Relaxed structures: amorphous Si65B35 at 2.470 g/cm³

A learned potential made each cell by melting and quenching, and DFT then relaxed it at 0 K.

A cell of the glass, at a fixed density (B34Si63), relaxed in r2SCAN+rVV10:
97
Lattice="11.2835 0 0 0 11.2835 0 0 0 11.2835" pbc="T T T"
Si 9.077 6.07 0.039
Si 0.741 1.874 0.316
B 9.053 2.104 0.514
Si 7.111 8.705 0.545
B 7.414 2.601 0.68
B 7.994 0.947 1.213
Si 0.602 8.865 1.165
Si 4.436 10.884 1.423
Si 1.503 6.608 1.525
Si 5.06 5.111 1.804
Si 10.979 5.094 1.804
B 6.65 1.823 2.064
Si 7.045 3.979 2.149
Si 2.408 10.04 2.236
Si 3.438 3.417 2.284
Si 5.689 9.089 2.319
Si 8.647 6.026 2.435
Si 9.608 1.589 2.525
Si 1.167 2.607 2.497
Si 8.318 8.419 2.486
Si 4.786 1.511 2.711
B 7.73 0.666 2.879
B 10.678 3.384 2.917
Si 10.457 9.266 2.92
Si 4.881 7.025 3.078
Si 1.697 0.549 3.508
B 9.947 4.854 3.604
Si 2.61 6.922 3.58
Si 10.76 0.108 3.811
B 8.197 4.523 3.876
Si 7.573 2.375 3.953
Si 7.285 10.225 3.973
B 9.456 3.274 4.164
Si 2.956 9.13 4.381
Si 3.935 4.302 4.567
B 4.892 1.172 4.713
Si 10.599 8.155 4.944
Si 5.07 10.426 4.998
Si 10.849 5.876 5.067
Si 5.331 6.179 5.163
Si 2.959 1.22 5.391
B 6.278 2.004 5.382
Si 1.855 5.224 5.397
B 4.69 2.763 5.609
Si 7.275 5.038 5.638
Si 8.801 9.491 5.784
Si 1.261 2.811 5.878
Si 10.08 0.173 6.046
Si 1.26 8.871 6.028
Si 10.182 3.059 6.072
B 6.23 3.414 6.371
B 9.287 1.639 7.132
Si 7.307 1.676 7.133
Si 10.125 5.235 7.181
Si 4.97 7.342 7.186
Si 4.866 9.717 7.213
Si 0.733 10.754 7.153
B 8.15 5.468 7.419
B 2.123 5.595 7.394
Si 3.047 11.271 7.442
Si 4.554 3.453 7.623
Si 1.608 7.483 7.856
Si 7.862 9.193 7.909
Si 7.135 7.024 8.133
Si 1.247 2.481 8.199
Si 7.14 3.871 8.161
B 3.45 6.572 8.211
B 0.507 5.753 8.291
B 6.037 0.774 8.398
B 6.3 10.337 8.4
B 4.445 1.664 8.487
B 3.302 4.851 8.461
B 1.604 4.395 8.597
B 2.794 1.401 8.912
Si 10.394 1.77 8.855
Si 11.099 10.88 9.228
B 0.757 6.949 9.7
Si 9.326 9.58 9.672
B 5.5 1.397 9.89
B 0.817 5.212 9.946
B 3.636 5.902 9.884
Si 2.838 7.882 9.877
B 6.256 11.156 9.894
Si 2.998 10.835 9.955
B 2.482 4.608 10.109
B 3.844 1.511 10.237
Si 6.352 3.222 10.325
Si 7.044 6.825 10.456
Si 10.525 7.856 10.685
B 4.725 0.035 10.774
B 10.236 2.435 10.754
Si 5.314 5.333 10.826
B 2.03 6.178 10.82
Si 10.555 4.347 10.877
Si 7.837 10.774 11.037
Si 2.775 2.908 11.15
Si 1.049 10.878 11.155

A cell of the glass, at a fixed density (B34Si64), relaxed in r2SCAN+rVV10:
98
Lattice="11.3328 0 0 0 11.3328 0 0 0 11.3328" pbc="T T T"
B 7.553 2.142 0.048
Si 9.864 6.993 0.121
Si 7.937 4.155 0.499
Si 10.267 4.724 0.568
Si 2.755 5.138 0.82
Si 5.334 7.369 0.968
Si 2.215 1.615 1.242
Si 3.057 10.802 1.33
Si 5.321 10.74 1.561
B 1.058 8.244 1.857
B 6.194 8.965 1.946
B 7.901 9.389 1.854
B 3.843 6.417 1.963
Si 7.367 1.858 2.1
Si 0.751 4.92 2.082
Si 10.894 0.137 2.154
Si 9.191 7.822 2.217
Si 6.871 4.411 2.508
B 2.596 7.558 2.485
B 2.216 9.406 2.474
Si 8.624 11.168 2.592
B 0.475 9.693 2.769
B 0.909 6.799 2.88
B 11.026 8.086 3.022
Si 5.407 1.105 3.24
B 1.853 2.107 3.193
Si 4.617 4.923 3.211
B 0.188 1.641 3.391
B 0.656 3.371 3.351
Si 8.224 6.088 3.493
Si 3.673 2.77 3.627
Si 5.776 9.075 3.929
B 10.48 2.95 3.956
Si 8.671 3.783 4.05
Si 3.356 8.838 4.079
B 1.574 10 4.132
Si 2.331 6.757 4.334
B 0.02 9.087 4.446
B 0.299 7.357 4.53
B 5.717 11.018 4.635
Si 1.623 0.619 4.722
Si 8.746 0.041 4.954
Si 6.687 7.058 4.965
Si 10.63 1.35 5.247
B 1.522 8.589 5.223
Si 0.131 3.931 5.505
Si 5.555 5.047 5.472
Si 9.743 9.443 5.625
Si 10.502 6.073 5.752
Si 3.242 3.292 5.918
Si 7.288 3.397 5.918
Si 6.897 0.933 6.032
Si 2.038 5.245 6.037
B 4.954 11.265 6.025
B 2.081 1.524 6.524
Si 8.259 7.826 6.481
B 0.462 2.257 6.642
Si 4.245 1.572 6.857
Si 2.147 9.176 7.045
Si 1.236 7.126 7.221
B 9.216 6.157 7.32
Si 4.258 10.033 7.457
Si 4.752 5.633 7.623
B 10.826 6.571 7.849
B 0.97 1.162 7.898
Si 8.383 4.296 7.863
Si 10.015 9.431 7.96
Si 6.941 8.954 8.13
B 11.16 2.468 8.227
Si 0.681 10.52 8.166
Si 6.958 0.011 8.252
Si 2.836 4.42 8.27
Si 4.936 7.889 8.281
B 9.414 7.545 8.373
B 2.623 1.249 8.494
B 9.688 3.012 8.745
B 4.222 1.684 8.818
Si 0.842 5.474 8.968
B 3.83 11.305 9.023
Si 6.321 4.593 9.057
B 5.431 0.683 9.438
B 1.205 2.118 9.43
B 2.888 2.744 9.4
Si 8.992 10.969 9.389
Si 11.127 3.683 9.966
Si 8.155 7.623 9.99
Si 9.281 1.756 10.264
Si 5.725 2.637 10.315
Si 4.043 8.04 10.404
Si 0.782 10.197 10.436
Si 2.18 6.639 10.457
Si 3.133 10.171 10.454
Si 6.734 6.001 10.864
Si 6.476 0.316 11.101
Si 8.051 9.74 11.141
Si 0.211 1.075 11.223
Si 3.576 3.098 11.285
Si 0.548 8.079 11.282

A cell of the glass, at a fixed density (B36Si66), relaxed in r2SCAN+rVV10:
102
Lattice="11.4669 0 0 0 11.4669 0 0 0 11.4669" pbc="T T T"
B 2.678 11.028 0.066
B 0.858 8.331 0.164
Si 1.347 1.116 0.365
Si 6.576 2.684 0.514
Si 6.145 6.54 0.578
B 2.038 9.446 0.68
Si 8.037 9.687 0.738
Si 8.901 3.508 0.895
Si 4.435 3.266 1.342
Si 8.188 7.443 1.324
Si 9.905 10.903 1.517
Si 3.51 8.358 1.648
Si 6.089 10.653 1.591
B 1.994 10.932 1.577
Si 10.983 4.292 1.67
Si 2.706 5.312 1.702
Si 0.31 9.494 1.827
Si 0.498 2.217 2.259
Si 5.214 5.273 2.34
B 7.858 2.672 2.413
Si 6.402 1.237 2.589
Si 2.304 3.406 2.974
Si 4.725 9.704 3.201
Si 3.086 11.409 3.18
Si 8.353 6.192 3.277
Si 2.65 6.988 3.325
B 9.667 0.157 3.429
Si 4.27 1.992 3.35
B 10.677 1.511 3.557
B 8.989 1.883 3.646
Si 7.09 4.187 3.574
B 0.298 8.877 3.716
Si 10.324 5.053 3.807
Si 7.75 0.426 4.321
Si 4.496 6.14 4.444
B 1.224 7.758 4.508
Si 10.622 10.197 4.645
B 5.513 9.11 5.001
Si 1.976 0.549 5.096
Si 10.075 3.037 5.054
Si 1.782 4.171 5.065
Si 7.823 7.476 5.096
Si 0.447 6.052 5.158
B 8.257 2.143 5.368
B 5.73 7.362 5.39
Si 5.132 2.744 5.463
B 7.053 3.439 5.528
Si 7.107 10.166 5.707
Si 0.714 2.35 5.978
Si 3.782 4.545 6.046
Si 9.281 9.074 6.161
Si 1.944 8.493 6.27
Si 0.745 10.57 6.342
Si 3.853 0.985 6.375
B 8.401 6.221 6.539
B 6.704 6.464 6.568
Si 4.322 8.256 6.56
Si 4.95 10.479 6.592
B 7.185 4.79 6.651
Si 8.943 0.943 7.009
Si 9.34 4.656 7.284
B 8.265 10.507 7.299
Si 0.889 5.429 7.466
B 6.585 10.395 7.754
B 6.088 5.477 7.923
Si 9.531 7.47 7.898
Si 11.187 0.53 7.953
B 0.895 2.188 8.017
B 5.408 9.043 8.216
Si 4.27 4.831 8.347
Si 2.694 1.256 8.359
Si 6.664 7.424 8.37
Si 1.571 7.541 8.406
B 0.775 3.768 8.742
Si 7.456 4.23 8.733
B 10.809 4.951 8.655
B 11.191 6.667 8.705
Si 8.065 2.011 8.893
Si 9.094 9.858 9.001
Si 4.282 2.641 9.354
B 6.266 10.124 9.419
B 8.27 7.967 9.452
B 10.856 10.651 9.499
Si 2.899 10.637 9.579
B 4.642 9.445 9.742
Si 3.054 6.32 9.784
Si 0.871 9.347 9.829
Si 6.129 1.357 10.067
B 11.108 4.061 10.085
B 10.723 5.887 10.238
B 7.616 9.465 10.262
Si 9.792 2.524 10.445
B 1.437 4.147 10.389
Si 8.966 6.615 10.77
Si 10.723 0.483 11.019
Si 7.335 4.797 11.004
Si 4.465 7.811 10.99
Si 4.942 11.01 11.025
Si 2.801 2.856 11.107
B 0.531 6.77 11.117
B 1.905 5.608 11.315
B 0.275 5.041 11.413

A cell of the glass, at a fixed density (B34Si64), relaxed in r2SCAN+rVV10:
98
Lattice="11.3328 0 0 0 11.3328 0 0 0 11.3328" pbc="T T T"
Si 3.02 3.83 0.292
Si 8.206 0.18 0.428
Si 5.379 5.778 0.359
Si 9 2.369 0.648
Si 5.482 3.374 0.729
Si 10.815 4.765 0.674
B 2.294 6.812 0.707
Si 0.478 8.054 0.783
B 2.37 8.764 0.824
Si 8.363 7.632 0.86
B 5.833 9.712 1.746
Si 2.438 1.824 1.778
Si 7.558 3.662 1.944
Si 8.914 5.595 1.862
B 7.331 10.605 2.017
Si 11.015 11.267 2.016
Si 4.722 1.622 2.108
B 7.319 8.819 2.202
B 2.581 3.885 2.301
Si 0.564 3.781 2.524
Si 2.792 5.964 2.493
Si 10.312 2.044 2.579
Si 5.095 6.483 2.571
B 5.691 11.261 2.642
Si 2.804 9.339 2.783
B 5.74 8.365 2.939
Si 11.275 7.959 3.061
Si 1.643 0.05 3.162
B 4.744 9.83 3.196
B 8.164 9.767 3.414
Si 4.01 3.263 3.638
Si 10.128 9.903 3.597
B 1.81 7.696 3.7
Si 7.399 0.323 3.766
Si 8.41 2.54 3.907
Si 10.037 6.192 3.862
B 7.174 8.426 4.022
Si 5.526 4.981 4.295
B 1.969 6.14 4.475
B 5.605 10.9 4.467
Si 0.357 4.788 4.606
B 5.564 9.118 4.587
Si 7.968 6.741 4.936
B 7.109 9.951 4.935
B 2.489 7.598 5.229
Si 1.494 0.797 5.446
B 7.164 5 5.544
Si 3.728 5.94 5.544
Si 3.29 2.269 5.602
B 8.221 3.586 5.72
Si 10.376 3.12 5.798
Si 10.339 10.732 5.765
Si 5.227 0.966 5.979
Si 4.326 8.254 5.969
B 11.03 1.271 6.294
Si 9.913 6.935 6.375
B 2.199 8.534 6.557
Si 0.15 8.807 6.602
Si 8.231 10.127 6.597
Si 7.235 2.131 6.799
Si 2.228 10.525 7.01
Si 6.234 5.379 7.39
Si 9.853 4.82 7.47
Si 2.759 3.344 7.606
Si 3.926 5.34 7.771
Si 4.356 11.133 7.812
Si 8.691 8.327 7.912
Si 8.254 0.49 8.138
Si 5.051 8.856 8.125
Si 10.733 1.078 8.375
Si 1.838 7.756 8.391
Si 0.642 4.063 8.491
Si 6.836 3.517 8.602
Si 6.775 7.324 8.557
B 0.212 9.09 8.65
B 0.954 10.714 8.607
Si 3.58 1.751 9.192
B 3.003 6.317 9.304
B 1.156 5.892 9.357
B 9.943 8.896 9.377
B 10.825 10.491 9.378
Si 8.723 4.456 9.593
B 11.259 2.596 9.7
Si 11.229 7.432 9.894
Si 3.69 8.315 9.895
Si 6.699 0.127 10.025
Si 5.666 2.233 10.085
Si 2.186 11.213 10.098
Si 7.354 6.295 10.545
B 10.068 3.417 10.672
Si 1.579 2.002 10.785
B 2.315 5.543 10.755
B 3.69 6.556 10.932
B 3.146 9.842 11.09
B 9.893 8.44 11.162
Si 5.12 10.025 11.22
B 0.795 6.106 11.276
Si 10.185 10.428 11.27

A cell of the glass, at a fixed density (B36Si66), relaxed in r2SCAN+rVV10:
102
Lattice="11.4669 0 0 0 11.4669 0 0 0 11.4669" pbc="T T T"
Si 2.769 6.897 0.064
Si 6.063 4.983 0.266
B 5.924 8.525 0.455
B 3.836 0.323 0.606
Si 3.962 8.77 0.61
Si 8.923 10.132 0.67
Si 5.769 2.785 0.97
Si 9.495 3.549 0.958
Si 11.214 1.971 1.119
B 6.924 7.675 1.435
B 7.114 9.424 1.363
Si 7.844 1.827 1.466
B 8.548 8.26 1.473
Si 2.521 3.001 1.584
Si 2.426 5.33 1.698
Si 0.212 5.978 1.735
Si 0.549 9.979 1.841
Si 10.154 0.06 2.033
Si 6.046 6.094 2.31
Si 4.316 0.353 2.547
B 0.879 2.577 2.631
Si 6.353 10.62 2.828
Si 4.411 2.638 2.875
Si 0.144 7.967 3.027
Si 3.672 8.73 2.961
Si 11.179 4.145 3.08
Si 8.817 3.41 3.209
Si 3.836 6.408 3.175
Si 2.272 10.752 3.279
Si 9.342 8.181 3.36
Si 7.098 4.752 3.988
B 9.903 11.379 4.03
Si 1.332 1.417 4.168
Si 5.317 9.318 4.486
Si 7.794 11.375 4.465
Si 8.322 6.573 4.726
B 9.26 9.833 4.662
Si 9.392 1.84 4.837
Si 1.15 9.228 4.778
B 11.138 0.688 5.082
Si 4.016 3.249 5.077
B 10.916 10.437 5.161
Si 0.047 4.895 5.291
Si 3.95 5.592 5.329
B 2.426 2.188 5.654
Si 6.28 3.201 5.697
Si 6.865 8.066 5.721
B 7.556 1.579 5.87
B 7.945 9.848 6.046
Si 1.867 6.093 6.185
Si 5.024 10.806 6.293
Si 9.73 5.867 6.402
B 7.001 11.38 6.424
B 10.718 1.65 6.595
Si 0.836 3.044 6.582
Si 9.877 9.668 6.73
B 11.076 11.383 6.724
Si 3.093 0.726 6.799
Si 5.551 6.425 6.827
B 9.026 2.205 6.917
Si 2.282 8.673 6.929
B 7.881 0.994 7.512
Si 1.334 10.753 7.591
B 8.289 10.757 7.576
B 9.661 0.7 7.723
Si 9.126 4.112 7.828
Si 10.264 7.627 7.816
Si 5.982 4.029 7.945
Si 4.346 9.421 8.051
Si 1.585 4.652 8.212
Si 1.036 7.159 8.26
B 3.261 0.996 8.79
Si 6.573 1.775 8.85
B 7.557 4.843 8.917
Si 5.211 7.407 8.868
Si 3.777 4.068 9.008
Si 7.428 6.853 9.167
B 9.021 7.926 9.32
Si 8.387 9.798 9.39
B 4.863 1.013 9.513
B 4.019 10.833 9.488
Si 10.042 0.804 9.696
Si 10.963 4.442 9.761
B 3.675 2.281 9.905
Si 1.95 11.065 9.889
B 2.096 1.611 10.003
B 8.732 4.067 9.957
Si 0.272 2.242 10.313
Si 4.368 5.826 10.34
Si 8.266 2.116 10.511
B 9.99 10.441 10.476
B 7.707 5.359 10.632
Si 0.741 7.422 10.563
B 5.044 11.369 10.829
Si 6.621 10.154 10.942
Si 0.325 9.733 10.983
B 3.568 10.445 11.128
B 4.692 1.598 11.219
B 9.411 5.091 11.206
Si 9.032 7.156 11.196
B 10.899 6.056 11.286
B 2.977 1.837 11.464

A cell of the glass, at a fixed density (B34Si64), relaxed in r2SCAN+rVV10:
98
Lattice="11.3328 0 0 0 11.3328 0 0 0 11.3328" pbc="T T T"
B 10.615 0.021 0.087
B 7.734 10.54 0.09
Si 3.242 1.109 0.388
Si 10.284 4.739 0.49
Si 2.671 5.859 0.454
B 7.908 2.701 0.655
Si 1.147 4.165 0.676
B 7.302 0.943 0.903
Si 6.622 9.028 0.927
Si 7.229 6.737 0.965
Si 2.501 9.327 1.125
B 9.218 10.777 1.066
Si 1.065 11.249 1.138
Si 9.492 1.47 1.316
Si 1.201 7.504 1.361
Si 4.444 4.573 1.558
Si 7.02 4.18 1.73
Si 9.358 6.317 1.995
B 10.757 7.77 2.322
Si 5.413 6.523 2.48
Si 6.259 0.74 2.625
Si 9.993 9.638 2.613
Si 3.87 0.996 2.666
Si 1.007 3.414 2.861
Si 3.27 7.666 2.857
Si 3.327 3.22 3.11
Si 6.232 9.822 3.098
Si 10.172 2.397 3.373
Si 0.681 11.137 3.482
B 7.333 4.448 3.675
B 8.653 5.687 3.804
B 6.714 6.101 3.982
Si 4.066 9.532 4.014
B 2.803 11.155 3.993
B 8.891 3.83 4.226
Si 8.208 9.221 4.242
Si 10.999 7.688 4.347
Si 0.582 4.876 4.567
Si 1.843 6.973 4.632
B 10.791 0.976 4.714
Si 7.141 1.377 4.692
B 7.893 7.224 4.707
B 7.436 3.293 5.034
B 9.945 4.946 4.986
Si 5.853 4.639 5.231
B 9.464 6.587 5.201
B 8.859 0.509 5.332
Si 3.681 3.634 5.344
Si 0.801 2.39 5.422
Si 2.99 1.155 5.529
B 6.38 6.735 5.597
Si 4.937 8.144 5.756
B 8.83 10.202 5.985
Si 10.563 9.219 6.094
Si 5.352 0.886 6.166
B 8.825 3.734 6.174
B 10.179 0.225 6.263
Si 2.058 5.089 6.452
B 9.606 5.428 6.592
Si 3.02 7.213 6.632
B 7.019 3.79 6.699
Si 8.103 6.836 6.776
B 6.459 5.526 6.994
Si 5.336 10.047 7.02
Si 9.599 2.142 7.307
B 8.129 4.882 7.407
Si 0.374 3.16 7.633
Si 7.572 9.987 7.55
Si 2.171 0.574 7.659
Si 6.087 2.357 7.836
Si 11.221 5.414 7.806
Si 11.277 11.183 8.013
Si 0.058 8.833 8.211
Si 2.288 8.348 8.51
Si 3.592 10.294 8.493
Si 5.121 5.731 8.623
Si 7.901 8.021 8.72
Si 2.271 2.571 8.781
Si 4.383 3.531 8.98
B 9.065 1.789 9.3
B 7.202 1.676 9.413
Si 8.376 4.803 9.368
Si 8.141 11.171 9.387
B 10.161 0.313 9.703
Si 10.347 6.032 9.926
Si 9.871 8.373 9.884
Si 6.852 6.389 10.043
Si 3.603 7.071 9.953
B 8.003 2.988 10.211
Si 4.621 11.02 10.441
B 6.552 0.433 10.647
B 10.585 1.677 10.742
Si 1.214 2.243 10.778
B 9.446 10.229 10.753
B 6.619 2.133 11.012
Si 4.751 2.928 11.203
B 9.46 2.962 11.164
Si 4.481 8.853 11.307
